Relaxed surfaces of Hf2ZnN (P63/mmc)

Miller indices refer to the conventional cell with roughly a = 3.2 Å, c = 13.9 Å. A slab's termination, or an adsorbate's site, needn't be the most stable one. Unless it was free, the lattice is the bulk crystal's, which may come from another functional.

A (20-21) slab (32 Hf, 16 N and 16 Zn atoms), relaxed in r2SCAN with the first 28 atoms held:
64
Lattice="3.2216 0 0 1.6108 27.7849 0 0 0 27.9626" pbc="T T F"
Hf 1.611 25.808 11.664
Zn 1.611 9.661 11.904
N 3.222 20.068 12.019
Zn 3.222 2.691 12.135
Hf 1.611 14.328 12.375
Hf 3.222 7.359 12.606
N 3.222 26.944 12.713
Hf 1.611 18.745 12.82
Hf 3.222 11.776 13.052
Zn 1.611 23.413 13.292
N 1.611 6.036 13.407
Zn 3.222 16.443 13.523
Hf 3.222 0.296 13.763
Hf 3.222 21.111 13.994
N 1.611 12.912 14.101
Hf 3.222 4.713 14.208
Hf 3.222 25.528 14.44
Zn 3.222 9.38 14.679
N 1.611 19.788 14.795
Zn 1.611 2.411 14.911
Hf 3.222 14.048 15.151
Hf 1.611 7.079 15.382
N 1.611 26.664 15.489
Hf 3.222 18.465 15.596
Hf 1.611 11.495 15.828
Zn 3.222 23.133 16.067
N 3.222 5.756 16.183
Zn 1.611 16.163 16.299
Hf 3.222 12.27 7.755
N 1.611 13.519 8.46
Hf 3.222 21.629 8.609
N 1.611 20.239 9.145
Hf 3.222 26.055 9.063
Zn 1.611 23.808 9.173
Zn 3.222 9.83 9.278
Hf 3.222 14.582 9.612
Hf 1.611 7.596 9.938
N 1.611 27.314 9.861
Hf 3.222 19.014 10.066
Hf 1.611 12.034 10.292
N 3.222 6.251 10.53
Zn 1.611 16.703 10.782
Hf 1.611 0.547 11
Zn 3.222 23.615 11.149
Hf 1.611 21.361 11.205
N 3.222 13.215 11.331
Hf 1.611 5.01 11.461
Hf 3.222 27.774 16.544
Hf 1.611 20.834 16.736
N 3.222 12.594 16.932
Zn 3.222 2.191 17.046
Hf 1.611 4.452 16.992
Hf 1.611 25.258 17.2
Zn 1.611 9.017 17.285
N 3.222 19.614 17.666
Hf 1.611 13.748 17.816
Hf 3.222 6.759 18.15
Zn 3.222 15.99 18.281
Hf 1.611 18.269 18.273
N 3.222 26.269 18.346
Zn 1.611 1.982 19.016
N 1.611 5.544 19.068
Hf 1.611 27.524 19.146
Hf 3.222 4.151 19.592

A (0001) slab (12 Hf, 6 N and 6 Zn atoms), relaxed in r2SCAN with the first 9 atoms held:
24
Lattice="5.58 0 0 2.79 4.8324 0 0 0 26.6026" pbc="T T F"
N 0 0 10.956
N 2.79 1.611 10.956
N 5.58 3.222 10.956
Hf 3.72 0 12.191
Hf 0.93 1.611 12.191
Hf 3.72 3.222 12.191
Zn 1.86 0 14.411
Zn 4.65 1.611 14.411
Zn 1.86 3.222 14.411
Zn 4.575 0 7.469
Zn 6.083 2.351 7.469
Zn 3.293 2.481 7.469
Hf 1.86 0 9.643
Hf 4.65 1.611 9.695
Hf 1.86 3.222 9.695
Hf 3.72 0 16.636
Hf 0.93 1.611 16.636
Hf 3.72 3.222 16.636
N 5.579 0 17.835
N 2.79 1.611 17.835
N 5.58 3.221 17.835
Hf 1.86 0 19.116
Hf 4.65 1.611 19.117
Hf 1.86 3.222 19.117
